Relaxed structures from a DFT study of Zn on Cu's site in Cu2O (Pn-3m)

They can include metastable forms, forms that only their symmetry keeps from distorting, and reference structures, such as a clean host or a free molecule. Many lattices were held, and may come from another functional. Learned potentials proposed many of the starting structures, and made any amorphous part.

A supercell with the defect (79 Cu, 40 O and 1 Zn atoms, charge +1), relaxed in r2SCAN:
120
Lattice="-8.494 4.247 8.494 8.494 -8.494 4.247 8.494 4.247 8.494" pbc="T T T"
Cu 2.155 0.018 2.144
O 3.206 -1.062 3.193
Cu 6.389 -6.383 4.239
Cu 4.246 -4.247 4.239
Cu 0.02 0.014 4.247
Cu 2.125 2.122 4.247
Cu 2.142 -2.122 4.252
Cu 4.267 -0.001 4.258
O 5.313 -3.197 5.306
O -3.188 1.069 5.317
O 1.072 1.068 5.322
O 5.324 1.069 5.316
Cu 8.514 -6.349 6.391
Cu 6.373 -4.248 6.377
Cu 0.003 -2.125 6.366
Cu 4.243 -2.141 6.368
Cu -2.121 0.004 6.372
Cu 2.124 -0.01 6.377
Cu 6.374 -0.008 6.372
Cu -4.256 2.13 6.377
Cu 0 2.126 6.379
Cu 4.248 2.12 6.372
O 7.433 -5.305 7.444
O -1.063 -1.068 7.427
O 3.171 -1.092 7.433
O 7.424 -1.081 7.43
O -5.313 3.201 7.445
O -1.069 3.184 7.437
O 3.176 3.177 7.426
O 7.429 3.179 7.419
Cu 6.369 -6.362 8.507
Cu 4.245 -4.257 8.483
Cu 8.494 -4.238 8.5
Cu 2.111 -2.149 8.502
Cu 6.359 -2.139 8.494
Cu 10.621 -2.116 8.488
Cu 0 -0.009 8.488
Cu 4.232 -0.025 8.489
Cu 8.484 -0.01 8.48
Cu -2.123 2.116 8.499
Cu 2.119 2.111 8.49
Cu 6.348 2.098 8.467
Cu 0.004 4.245 8.488
Cu 4.246 4.236 8.478
O 5.296 1.045 9.542
O 9.544 1.07 9.531
O 1.042 -3.214 9.563
O 5.295 -3.199 9.557
O 9.563 -3.177 9.552
O -3.179 1.049 9.562
O 1.064 1.044 9.554
Cu 2.106 -4.254 10.631
Cu 6.364 -4.252 10.62
Cu 10.616 -4.247 10.612
Cu 0.001 -2.147 10.63
Cu 4.256 -2.119 10.619
Cu 8.5 -2.116 10.611
Cu 12.729 -2.12 10.598
Cu -2.115 -0.018 10.619
Cu 2.138 0.002 10.617
Cu 6.365 -0.004 10.607
Cu 10.615 0.015 10.603
Cu -4.229 2.119 10.627
Cu 0.003 2.111 10.61
Cu 4.247 2.118 10.605
Cu 8.502 2.141 10.592
Cu -2.113 4.242 10.612
Cu 2.138 4.247 10.603
Cu 6.393 4.252 10.594
O -1.04 -1.072 11.687
O 11.678 -1.05 11.662
O 3.209 -1.046 11.683
O 7.441 -1.048 11.668
O -1.062 3.168 11.67
O 3.205 3.194 11.667
O 7.46 3.21 11.657
Zn 0.03 -4.25 12.713
Cu 4.258 -4.236 12.748
Cu 6.385 -2.113 12.734
Cu 10.623 -2.12 12.725
Cu 0.019 0.005 12.743
Cu 4.272 0.025 12.736
Cu 8.502 0.006 12.736
Cu -2.121 2.11 12.736
Cu 2.141 2.135 12.731
Cu 6.393 2.147 12.721
Cu 0.006 4.232 12.722
Cu 4.256 4.253 12.74
Cu 2.131 6.357 12.717
Cu 2.158 -2.095 12.762
O 1.074 -3.18 13.805
O 5.329 -3.178 13.8
O 9.571 -3.189 13.787
O 13.817 -3.199 13.779
O 1.078 1.075 13.794
O 5.331 1.094 13.792
O 9.563 1.066 13.798
O 1.066 5.299 13.779
Cu 8.5 -2.131 14.845
Cu 12.756 -2.132 14.848
Cu 6.378 0.009 14.846
Cu 2.127 4.243 14.846
Cu -0.019 6.342 14.83
Cu 4.256 -2.123 14.856
Cu 2.129 0.003 14.852
Cu 10.622 -0.006 14.853
Cu 0.003 2.12 14.859
Cu 4.257 2.14 14.857
O 3.178 -1.073 15.91
O 7.427 -1.073 15.9
O 11.687 -1.073 15.908
O 3.186 3.194 15.92
Cu 6.375 -2.126 16.977
Cu 4.234 -0.002 16.968
Cu 8.481 -0.019 16.972
Cu 6.358 2.12 16.972
Cu 4.253 4.245 16.986
Cu 2.112 6.384 16.981
O 5.294 1.06 18.033
Cu 6.347 -0.02 19.08
